Relaxed structures from a DFT study of these cases:
- the reaction Hf(CF3COO)2* + F* + CF3COOH(g) → Hf(CF3COO)3* + HF(g) at a top Hf atom (originally bonded to 6 F) on HfF4(100)
- the reaction Hf(CF3COO)3* + F* → Hf vacancy + HfF(CF3COO)3(g) at a top Hf atom (originally bonded to 6 F) on HfF4(100)
- the reaction Hf* + 4 F* → Hf vacancy + HfF4(g) at a top Hf atom (originally bonded to 6 F) on HfF4(100)
- the reaction Hf* + 4 F* + 3 CF3COOH(g) → Hf vacancy + HfF(CF3COO)3(g) + 3 HF(g) at a top Hf atom (originally bonded to 6 F) on HfF4(100)
- the etch reaction HfF4(s) + 3 CF3COOH(g) → HfF(CF3COO)3(g) + 3 HF(g) of bulk HfF4 (C2/c)
- a top Hf atom (originally bonded to 6 F) carrying 2 CF3COO (the surface has 2 F fewer) on HfF4(100)
- a top Hf atom (originally bonded to 6 F) carrying 3 CF3COO (the surface has 3 F fewer) on HfF4(100)

They can include metastable forms and reference structures, such as a clean host or a free molecule. Learned potentials proposed many of the starting structures, and made any amorphous part.

A slab (6 C, 134 F, 32 Hf and 6 O atoms), relaxed in r2SCAN+rVV10 with the first 54 atoms held:
178
Lattice="12.5099 0 0 -3.1301 12.1119 0 0 0 32.5" pbc="T T F"
F 6.862 3.337 6
F -0.847 4.198 6.009
F -0.958 9.393 6
F 3.844 10.254 6.009
F 12.185 1.041 6.611
F 3.534 3.062 6.595
F 4.365 7.097 6.611
F 8.224 9.118 6.595
F 9.27 5.714 6.898
F 1.45 11.769 6.898
F 7.005 0.626 7.086
F -0.815 6.682 7.086
F 9.272 3.13 7.294
F 1.452 9.186 7.294
Hf 7.364 2.529 7.61
Hf 10.753 4.718 7.566
Hf -0.456 8.585 7.61
Hf 2.933 10.774 7.566
F 1.586 2.205 8.095
F 6.276 8.261 8.095
F 4.196 5.037 8.199
F 8.885 11.093 8.199
F 5.468 2.561 8.308
F 10.158 8.617 8.308
F 11.482 2.902 8.389
F 3.661 8.958 8.389
Hf -0.117 1.059 8.47
Hf 3.429 3.119 8.461
Hf 4.573 7.115 8.47
Hf 8.118 9.175 8.461
F 7.421 4.031 8.985
F -0.319 5.206 9.028
F -0.399 10.087 8.985
F 4.371 11.262 9.028
F 1.973 4.347 9.243
F 6.662 10.404 9.243
F 10.512 0.708 9.254
F 3.602 1.217 9.28
F 8.157 1.512 9.276
F 6.129 6.044 9.302
F 2.691 6.764 9.254
F 8.292 7.274 9.28
F 0.337 7.568 9.277
F -1.691 12.1 9.302
F 9.638 5.04 9.384
F 1.818 11.096 9.384
F 0.243 1.979 10.409
F 4.248 3.604 10.396
Hf 7.881 5.522 10.368
Hf 1.084 5.927 10.354
F 4.932 8.034 10.41
F 8.938 9.661 10.396
Hf 0.06 11.578 10.368
Hf 5.774 11.983 10.354
F 7.162 0.323 11.42
F 8.667 3.899 11.434
F 6.291 4.595 11.424
F 2.776 5.4 11.41
F -0.649 6.351 11.437
F -1.536 10.649 11.396
F 7.465 11.459 11.425
F 4.665 0.396 11.499
F 2.284 0.917 11.512
F 9.434 1.514 11.511
F 0.613 4.2 11.453
F 9.358 6.44 11.511
F 6.978 6.975 11.521
F 1.632 7.574 11.513
F 0.83 9.964 11.459
F 5.292 10.261 11.458
Hf 0.918 2.271 12.339
F 2.787 3.076 12.347
Hf 4.383 4.424 12.31
F 4.688 6.443 12.333
Hf 5.606 8.326 12.34
Hf 9.082 10.482 12.307
F 0.005 0.388 12.356
F 7.472 9.138 12.35
F 11.426 2.564 12.719
F 3.61 8.62 12.747
F 9.849 8.622 12.735
F 5.174 2.568 12.757
F 10.365 4.749 13.049
F 2.516 10.8 13.032
Hf 5.959 0.699 13.118
Hf 9.429 2.877 13.103
Hf 10.651 6.774 13.136
F -0.274 8.125 13.07
Hf 1.602 8.928 13.108
F 7.558 2.056 13.154
F 0.893 3.635 13.937
F 8.067 4.242 13.913
F 5.648 4.774 13.947
F 3.138 4.889 13.947
F -2.082 10.804 13.887
F 4.474 11.808 13.943
F 4.014 0.491 13.979
F 9.746 0.97 13.997
F 1.651 1.238 14.014
F -0.25 5.813 14.038
F 8.759 6.574 14.008
F 1.888 7.07 14.046
F 6.293 7.246 14.026
F 5.625 9.661 13.95
F 7.895 10.93 13.992
F 0.274 10.204 14.057
F 10.108 3.21 15.023
F 2.382 9.331 15.036
F 6.059 1.343 15.07
Hf 1.442 5.272 15.098
Hf 7.163 5.665 15.08
F -1.714 7.583 15.08
Hf 6.155 11.351 15.071
Hf -0.676 11.74 15.11
F 0.644 0.012 15.997
F 2.241 3.67 16.137
F 6.739 3.801 16.073
F 6.96 9.74 16.126
F 8.302 0.735 16.167
F -0.147 4.417 16.209
F 8.841 5.143 16.22
F 7.67 7.275 16.237
F -1.113 9.958 16.233
F 4.53 10.428 16.179
F 1.107 11.275 16.183
F 5.506 5.936 16.313
F 2.961 5.976 16.289
F 0.608 6.863 16.261
F 10.614 0.013 16.404
F 2.822 1.133 16.464
Hf 2.644 10.143 16.923
Hf 6.875 1.968 16.978
Hf 10.438 4.061 16.983
Hf -0.892 8.042 17.032
F 3.313 8.2 17.01
F 11.334 2.255 17.12
F 4.849 2.356 17.056
F 10.883 6.101 17.221
F 8.73 2.875 17.298
F 6.198 0.001 17.407
F 0.943 9.098 17.403
F 5.67 8.068 17.521
F 9.63 8.381 17.457
Hf 7.605 8.725 17.785
Hf 12.199 0.429 17.852
Hf 2.975 2.722 17.869
Hf 4.246 6.575 17.861
F 1.06 2.02 18.004
F 4.108 4.48 18.03
F 8.535 10.529 17.972
F -1.867 11.729 18.595
F 6.763 2.158 18.841
F 10.429 4.126 18.857
O 2.437 6.257 18.934
F -0.712 7.888 18.897
O 3.212 9.955 18.901
O 7.804 6.959 18.954
O 1.83 4.101 19.097
O 5.811 5.953 19.17
F 11.15 0.74 19.387
F 3.546 1.793 19.395
F 6.767 9.38 19.369
C 1.835 5.292 19.464
C 6.985 6.207 19.527
O 4.141 8.001 19.536
C 3.784 9.169 19.72
F -0.293 5.385 20.489
F 7.429 4.164 20.615
C 0.994 5.615 20.729
C 7.464 5.481 20.81
F 4.569 10.988 21.005
F 8.695 5.845 21.135
F 1.156 6.881 21.098
C 4.02 9.784 21.121
F 1.399 4.821 21.725
F 2.833 9.907 21.731
F 6.635 5.794 21.811
F 4.803 9.009 21.857

A slab (6 C, 134 F, 32 Hf and 6 O atoms), relaxed in r2SCAN+rVV10 with the first 54 atoms held:
178
Lattice="12.5099 0 0 -3.1301 12.1119 0 0 0 32.5" pbc="T T F"
F 6.862 3.337 6
F -0.847 4.198 6.009
F -0.958 9.393 6
F 3.844 10.254 6.009
F 12.185 1.041 6.611
F 3.534 3.062 6.595
F 4.365 7.097 6.611
F 8.224 9.118 6.595
F 9.27 5.714 6.898
F 1.45 11.769 6.898
F 7.005 0.626 7.086
F -0.815 6.682 7.086
F 9.272 3.13 7.294
F 1.452 9.186 7.294
Hf 7.364 2.529 7.61
Hf 10.753 4.718 7.566
Hf -0.456 8.585 7.61
Hf 2.933 10.774 7.566
F 1.586 2.205 8.095
F 6.276 8.261 8.095
F 4.196 5.037 8.199
F 8.885 11.093 8.199
F 5.468 2.561 8.308
F 10.158 8.617 8.308
F 11.482 2.902 8.389
F 3.661 8.958 8.389
Hf -0.117 1.059 8.47
Hf 3.429 3.119 8.461
Hf 4.573 7.115 8.47
Hf 8.118 9.175 8.461
F 7.421 4.031 8.985
F -0.319 5.206 9.028
F -0.399 10.087 8.985
F 4.371 11.262 9.028
F 1.973 4.347 9.243
F 6.662 10.404 9.243
F 10.512 0.708 9.254
F 3.602 1.217 9.28
F 8.157 1.512 9.276
F 6.129 6.044 9.302
F 2.691 6.764 9.254
F 8.292 7.274 9.28
F 0.337 7.568 9.277
F -1.691 12.1 9.302
F 9.638 5.04 9.384
F 1.818 11.096 9.384
F 0.243 1.979 10.409
F 4.248 3.604 10.396
Hf 7.881 5.522 10.368
Hf 1.084 5.927 10.354
F 4.932 8.034 10.41
F 8.938 9.661 10.396
Hf 0.06 11.578 10.368
Hf 5.774 11.983 10.354
F 7.165 0.325 11.425
F 8.674 3.898 11.431
F 6.294 4.593 11.426
F 2.778 5.399 11.409
F -0.655 6.355 11.427
F -1.539 10.649 11.395
F 7.464 11.459 11.427
F 4.664 0.4 11.501
F 2.282 0.914 11.513
F 9.435 1.515 11.508
F 0.612 4.202 11.455
F 9.357 6.436 11.513
F 6.978 6.974 11.522
F 1.63 7.571 11.518
F 0.826 9.964 11.457
F 5.292 10.261 11.46
Hf 0.918 2.27 12.34
F 2.789 3.072 12.341
Hf 4.385 4.423 12.309
F 4.688 6.442 12.333
Hf 5.606 8.326 12.34
F 7.47 9.139 12.348
Hf 9.081 10.481 12.308
F 0.002 0.388 12.36
F 11.426 2.566 12.724
F 3.61 8.621 12.744
F 9.845 8.621 12.738
F 5.175 2.569 12.763
F 2.517 10.802 13.015
Hf 5.958 0.7 13.123
Hf 9.426 2.875 13.1
F 10.368 4.75 13.066
Hf 10.654 6.775 13.13
F -0.278 8.136 13.065
Hf 1.603 8.934 13.107
F 7.558 2.054 13.16
F 0.903 3.626 13.94
F 8.062 4.253 13.891
F 3.132 4.886 13.938
F -2.078 10.801 13.884
F 4.018 0.487 13.986
F 9.745 0.955 13.986
F 1.654 1.231 14.012
F 5.643 4.776 13.954
F -0.218 5.822 13.992
F 8.762 6.581 14.008
F 6.294 7.246 14.027
F 5.621 9.659 13.955
F 7.897 10.92 13.998
F 4.464 11.804 13.956
F 1.895 7.092 14.059
F 0.28 10.205 14.067
F 10.07 3.191 15.024
F 2.395 9.363 15.032
F 6.061 1.34 15.078
Hf 1.442 5.279 15.087
Hf 7.172 5.665 15.077
F -1.702 7.555 15.083
Hf 6.152 11.348 15.074
Hf -0.68 11.736 15.113
F 0.637 0 15.994
F 6.761 3.788 16.062
F 6.956 9.732 16.133
F 8.31 0.755 16.169
F 2.207 3.699 16.175
F -0.182 4.429 16.15
F 8.85 5.137 16.22
F 2.989 5.992 16.24
F 7.674 7.275 16.237
F -1.117 9.945 16.228
F 4.533 10.442 16.198
F 1.097 11.288 16.206
F 5.527 5.923 16.325
F 0.606 6.844 16.271
F 7.477 12.107 16.41
F 2.804 1.147 16.455
Hf 2.639 10.153 16.927
Hf 6.877 1.975 16.989
F 11.365 2.23 17.024
F 4.846 2.354 17.045
Hf 10.453 4.041 16.977
Hf -0.897 8.032 17.039
F 3.305 8.211 17
F 10.874 6.094 17.253
F 6.205 0.011 17.428
F 8.745 2.884 17.353
F 0.942 9.091 17.387
F 5.658 8.067 17.519
F 9.625 8.381 17.465
Hf 12.193 0.429 17.844
Hf 4.228 6.575 17.839
Hf 7.596 8.715 17.795
Hf 2.974 2.714 17.877
F 1.055 2.023 18.026
F 4.097 4.478 18.008
F 8.512 10.528 17.999
F -1.874 11.724 18.585
F 6.735 2.224 18.846
F 10.667 4.034 18.837
O 2.4 6.235 18.874
O 7.787 6.923 18.938
F -0.713 7.913 18.906
O 3.189 9.947 18.909
O 1.868 4.073 19.163
O 5.776 5.952 19.163
F 11.123 0.775 19.357
F 3.567 1.764 19.381
F 6.761 9.343 19.391
C 1.85 5.278 19.476
C 6.963 6.161 19.495
O 4.1 7.979 19.527
C 3.737 9.142 19.727
F 8.261 4.346 20.194
F -0.257 5.516 20.519
C 7.508 5.334 20.686
C 1.045 5.641 20.754
F 1.304 6.89 21.134
C 3.935 9.724 21.147
F 4.49 10.929 21.075
F 6.519 4.814 21.401
F 8.26 6.102 21.47
F 1.39 4.812 21.74
F 2.733 9.834 21.728
F 4.698 8.93 21.886

A slab (6 C, 134 F, 32 Hf and 6 O atoms), relaxed in r2SCAN+rVV10 with the first 54 atoms held:
178
Lattice="12.5099 0 0 -3.1301 12.1119 0 0 0 32.5" pbc="T T F"
F 6.862 3.337 6
F -0.847 4.198 6.009
F -0.958 9.393 6
F 3.844 10.254 6.009
F 12.185 1.041 6.611
F 3.534 3.062 6.595
F 4.365 7.097 6.611
F 8.224 9.118 6.595
F 9.27 5.714 6.898
F 1.45 11.769 6.898
F 7.005 0.626 7.086
F -0.815 6.682 7.086
F 9.272 3.13 7.294
F 1.452 9.186 7.294
Hf 7.364 2.529 7.61
Hf 10.753 4.718 7.566
Hf -0.456 8.585 7.61
Hf 2.933 10.774 7.566
F 1.586 2.205 8.095
F 6.276 8.261 8.095
F 4.196 5.037 8.199
F 8.885 11.093 8.199
F 5.468 2.561 8.308
F 10.158 8.617 8.308
F 11.482 2.902 8.389
F 3.661 8.958 8.389
Hf -0.117 1.059 8.47
Hf 3.429 3.119 8.461
Hf 4.573 7.115 8.47
Hf 8.118 9.175 8.461
F 7.421 4.031 8.985
F -0.319 5.206 9.028
F -0.399 10.087 8.985
F 4.371 11.262 9.028
F 1.973 4.347 9.243
F 6.662 10.404 9.243
F 10.512 0.708 9.254
F 3.602 1.217 9.28
F 8.157 1.512 9.276
F 6.129 6.044 9.302
F 2.691 6.764 9.254
F 8.292 7.274 9.28
F 0.337 7.568 9.277
F -1.691 12.1 9.302
F 9.638 5.04 9.384
F 1.818 11.096 9.384
F 0.243 1.979 10.409
F 4.248 3.604 10.396
Hf 7.881 5.522 10.368
Hf 1.084 5.927 10.354
F 4.932 8.034 10.41
F 8.938 9.661 10.396
Hf 0.06 11.578 10.368
Hf 5.774 11.983 10.354
F 7.164 0.303 11.423
F 8.662 3.9 11.437
F 0.612 4.201 11.45
F 6.287 4.6 11.414
F 2.776 5.405 11.417
F -0.649 6.354 11.442
F -1.537 10.653 11.396
F 7.466 11.458 11.421
F 4.667 0.391 11.501
F 2.289 0.922 11.512
F 9.446 1.515 11.503
F 9.36 6.443 11.504
F 6.979 6.978 11.523
F 1.622 7.576 11.516
F 0.833 9.972 11.473
F 5.3 10.256 11.461
F 0.007 0.391 12.348
Hf 0.92 2.274 12.338
Hf 4.381 4.426 12.308
F 4.69 6.446 12.347
Hf 5.605 8.328 12.34
Hf 9.08 10.485 12.307
F 2.785 3.083 12.351
F 7.473 9.139 12.365
F 5.172 2.568 12.732
F 11.431 2.563 12.721
F 3.609 8.624 12.737
F 9.855 8.624 12.726
F 10.356 4.747 13.04
Hf 5.954 0.705 13.117
F 7.563 2.047 13.113
Hf 9.435 2.869 13.098
Hf 10.649 6.773 13.131
F -0.269 8.117 13.1
Hf 1.605 8.926 13.13
F 2.512 10.802 13.067
F 0.897 3.65 13.933
F 8.073 4.204 13.935
F 5.681 4.759 13.916
F -2.097 10.813 13.888
F 4.018 0.506 13.994
F 9.734 0.966 13.998
F 1.646 1.245 14.014
F 3.168 4.881 13.975
F 8.741 6.56 13.984
F 1.893 7.029 14.017
F 6.305 7.257 14.035
F 5.61 9.665 13.957
F 7.881 10.954 13.981
F 4.455 11.812 13.971
F -0.275 5.804 14.058
F 0.269 10.218 14.052
F 6.07 1.428 15.036
F 10.143 3.199 15.016
Hf 1.444 5.282 15.102
Hf 7.167 5.652 15.06
F -1.761 7.592 15.071
F 2.373 9.251 15.055
Hf 6.138 11.348 15.072
Hf -0.685 11.744 15.112
F 0.626 0.035 16.008
F 8.318 0.756 16.15
F 2.249 3.669 16.121
F 6.726 3.843 16.108
F 7.053 9.724 16.06
F -0.133 4.424 16.233
F 8.857 5.124 16.185
F 5.447 5.931 16.202
F 0.566 6.868 16.232
F -1.149 9.973 16.195
F 4.564 10.412 16.233
F 1.078 11.265 16.19
F 7.715 7.234 16.276
F 2.91 6.015 16.355
F 7.475 12.098 16.441
F 2.811 1.136 16.471
Hf 6.878 1.983 16.965
Hf 10.45 4.062 16.971
Hf -0.922 8.065 17.005
Hf 2.623 10.156 16.98
F 4.84 2.344 17.068
F 11.362 2.257 17.135
F 10.843 6.124 17.204
F 3.32 8.219 17.236
F 6.199 0.049 17.297
F 8.742 2.878 17.281
F 5.692 8.042 17.323
F 0.885 9.07 17.345
F 9.576 8.528 17.399
Hf 7.56 8.714 17.742
Hf 12.16 0.401 17.874
Hf 2.963 2.727 17.857
Hf 4.33 6.536 17.854
F 4.129 4.468 18.001
F 1.089 1.917 18.088
F 8.228 10.545 18.226
F -1.969 11.531 18.526
F 6.781 2.124 18.831
F 10.385 4.156 18.845
O 1.778 4.189 18.942
O 6.082 5.742 18.892
F -0.825 7.921 18.876
F 2.902 10.146 18.851
O 7.878 7.07 19.006
O 2.628 6.269 19.079
C 1.884 5.328 19.445
C 7.162 6.113 19.395
O 6.345 9.269 19.401
F 11.227 0.841 19.451
F 3.539 1.934 19.456
O 4.623 7.82 19.613
C 5.284 8.826 19.929
F 7.636 4.05 20.46
F -0.256 5.27 20.457
C 7.642 5.357 20.66
C 1.008 5.601 20.696
F 4.857 10.925 20.942
F 8.85 5.751 21.027
F 1.071 6.871 21.065
C 4.815 9.618 21.175
F 3.596 9.269 21.548
F 6.769 5.655 21.64
F 1.477 4.836 21.693
F 5.67 9.332 22.173

A slab (6 C, 134 F, 32 Hf and 6 O atoms), relaxed in r2SCAN+rVV10 with the first 54 atoms held:
178
Lattice="12.5099 0 0 -3.1301 12.1119 0 0 0 32.5" pbc="T T F"
F 6.862 3.337 6
F -0.847 4.198 6.009
F -0.958 9.393 6
F 3.844 10.254 6.009
F 12.185 1.041 6.611
F 3.534 3.062 6.595
F 4.365 7.097 6.611
F 8.224 9.118 6.595
F 9.27 5.714 6.898
F 1.45 11.769 6.898
F 7.005 0.626 7.086
F -0.815 6.682 7.086
F 9.272 3.13 7.294
F 1.452 9.186 7.294
Hf 7.364 2.529 7.61
Hf 10.753 4.718 7.566
Hf -0.456 8.585 7.61
Hf 2.933 10.774 7.566
F 1.586 2.205 8.095
F 6.276 8.261 8.095
F 4.196 5.037 8.199
F 8.885 11.093 8.199
F 5.468 2.561 8.308
F 10.158 8.617 8.308
F 11.482 2.902 8.389
F 3.661 8.958 8.389
Hf -0.117 1.059 8.47
Hf 3.429 3.119 8.461
Hf 4.573 7.115 8.47
Hf 8.118 9.175 8.461
F 7.421 4.031 8.985
F -0.319 5.206 9.028
F -0.399 10.087 8.985
F 4.371 11.262 9.028
F 1.973 4.347 9.243
F 6.662 10.404 9.243
F 10.512 0.708 9.254
F 3.602 1.217 9.28
F 8.157 1.512 9.276
F 6.129 6.044 9.302
F 2.691 6.764 9.254
F 8.292 7.274 9.28
F 0.337 7.568 9.277
F -1.691 12.1 9.302
F 9.638 5.04 9.384
F 1.818 11.096 9.384
F 0.243 1.979 10.409
F 4.248 3.604 10.396
Hf 7.881 5.522 10.368
Hf 1.084 5.927 10.354
F 4.932 8.034 10.41
F 8.938 9.661 10.396
Hf 0.06 11.578 10.368
Hf 5.774 11.983 10.354
F 7.158 0.312 11.417
F 8.66 3.906 11.448
F 6.286 4.603 11.427
F 2.781 5.407 11.416
F -0.654 6.352 11.438
F 0.84 9.965 11.448
F -1.533 10.644 11.399
F 7.468 11.461 11.422
F 4.663 0.395 11.505
F 2.281 0.912 11.516
F 9.435 1.514 11.511
F 0.613 4.203 11.452
F 9.349 6.439 11.524
F 6.975 6.98 11.508
F 1.627 7.578 11.5
F 5.297 10.26 11.457
Hf 0.914 2.275 12.34
F 2.784 3.075 12.335
Hf 4.382 4.423 12.313
Hf 5.609 8.324 12.337
F 7.471 9.144 12.344
Hf 9.083 10.482 12.304
F 0.004 0.389 12.358
F 4.692 6.445 12.363
F 11.422 2.569 12.713
F 3.609 8.626 12.725
F 9.841 8.62 12.743
F 5.174 2.572 12.753
F 2.522 10.802 13.045
Hf 5.962 0.702 13.116
F 7.559 2.051 13.121
Hf 9.426 2.876 13.112
F 10.349 4.749 13.062
Hf 10.648 6.771 13.142
F -0.275 8.129 13.075
Hf 1.604 8.924 13.099
F 0.895 3.634 13.939
F 5.613 9.659 13.944
F -2.092 10.807 13.893
F 4.033 0.52 13.994
F 9.745 0.963 14
F 1.647 1.237 14.014
F 8.049 4.209 13.965
F 5.655 4.772 13.958
F 3.153 4.853 13.965
F -0.249 5.813 14.028
F 1.896 7.048 14.007
F 6.357 7.262 14.014
F 0.282 10.236 14.012
F 7.892 10.928 13.987
F 4.473 11.812 13.954
F 8.759 6.557 14.052
F 10.127 3.196 15.024
F 2.369 9.287 15.032
F 6.1 1.391 15.06
Hf 1.456 5.278 15.104
Hf 7.135 5.661 15.112
F -1.716 7.596 15.071
Hf 6.154 11.333 15.064
Hf -0.672 11.744 15.094
F 0.66 0.001 16.039
F 6.973 9.716 16.101
F 8.335 0.738 16.177
F 2.163 3.655 16.184
F 6.673 3.865 16.157
F -0.176 4.468 16.203
F 8.845 5.125 16.21
F 5.419 6.185 16.19
F 0.587 6.867 16.229
F -1.037 9.972 16.185
F 4.554 10.43 16.176
F 1.141 11.272 16.166
F 2.937 6.012 16.279
F 2.825 1.124 16.449
F 7.684 7.225 16.378
F 7.517 12.091 16.405
Hf 2.664 10.131 16.91
Hf 6.889 1.979 16.982
Hf 10.45 4.069 16.979
Hf -0.876 8.066 17
F 3.468 8.236 17.026
F 4.857 2.274 17.065
F 11.401 2.261 17.079
F 10.829 6.159 17.243
F 8.751 2.876 17.294
F 9.633 8.634 17.261
F 0.973 9.042 17.363
F 3.119 12.108 17.397
F 4.096 4.434 17.838
Hf 7.682 8.683 17.794
Hf 12.109 0.392 17.875
Hf 2.98 2.675 17.87
Hf 4.264 6.526 17.943
F 5.748 8.195 17.959
F 1.114 1.81 18.126
F 7.918 10.579 18.348
O 6.303 5.759 18.514
F -2.154 11.353 18.534
F 6.773 2.205 18.843
F 10.562 4.088 18.844
O 2.321 6.19 18.772
F -0.84 8.024 18.875
O 2.981 9.985 18.923
O 1.89 4.021 19.142
F 11.184 0.915 19.429
F 3.621 1.777 19.389
C 1.829 5.238 19.42
F 8.009 7.932 19.486
O 3.875 8.034 19.605
C 5.912 5.474 19.682
C 3.362 9.132 19.795
O 4.715 5.67 19.993
F 8.058 4.605 20.153
F -0.276 5.451 20.462
C 6.899 4.919 20.723
C 1.025 5.609 20.695
F 1.253 6.876 21.039
F 6.387 3.841 21.311
C 3.151 9.61 21.252
F 1.86 9.882 21.446
F 3.862 10.725 21.452
F 1.389 4.817 21.7
F 7.114 5.856 21.653
F 3.539 8.688 22.12

A molecule (6 C, 10 F, 1 Hf and 6 O atoms), relaxed in r2SCAN+rVV10:
23
pbc="F F F"
Hf -0.39 -0.779 -0.28
F -1.23 -2.425 -0.62
O -1.219 0.491 -1.826
C -2.211 0.78 -1.092
C -3.278 1.746 -1.641
F -4.32 1.822 -0.823
F -2.736 2.962 -1.77
F -3.692 1.332 -2.839
O -2.307 0.299 0.063
O 1.565 -1.714 0.235
C 1.98 -1.409 -0.91
C 3.403 -1.783 -1.365
F 3.328 -2.607 -2.414
F 4.058 -0.68 -1.733
F 4.075 -2.382 -0.391
O 1.228 -0.787 -1.719
O 0.443 0.924 0.891
C 0.086 0.331 1.946
C 0.362 1.007 3.301
F 1.668 1.262 3.416
F -0.305 2.164 3.36
F -0.018 0.238 4.313
O -0.491 -0.789 1.9

A molecule (6 C, 10 F, 1 Hf and 6 O atoms), relaxed in r2SCAN+rVV10:
23
pbc="F F F"
Hf -0.774 -0.592 0.281
F -2.197 -1.691 0.83
O 0.562 -2.105 1.037
C 1.376 -1.229 1.463
C 2.657 -1.699 2.177
F 3.535 -0.71 2.281
F 2.332 -2.122 3.405
F 3.213 -2.709 1.511
O 1.123 -0.01 1.332
O -0.735 1.576 -0.311
C -1.245 1.845 0.801
C -1.493 3.303 1.228
F -2.724 3.431 1.724
F -0.612 3.63 2.179
F -1.349 4.133 0.203
O -1.549 0.916 1.611
O 0.627 -0.76 -1.469
C -0.377 -0.79 -2.216
C -0.229 -0.889 -3.745
F -0.708 -2.068 -4.156
F -0.929 0.084 -4.331
F 1.042 -0.789 -4.11
O -1.547 -0.754 -1.724
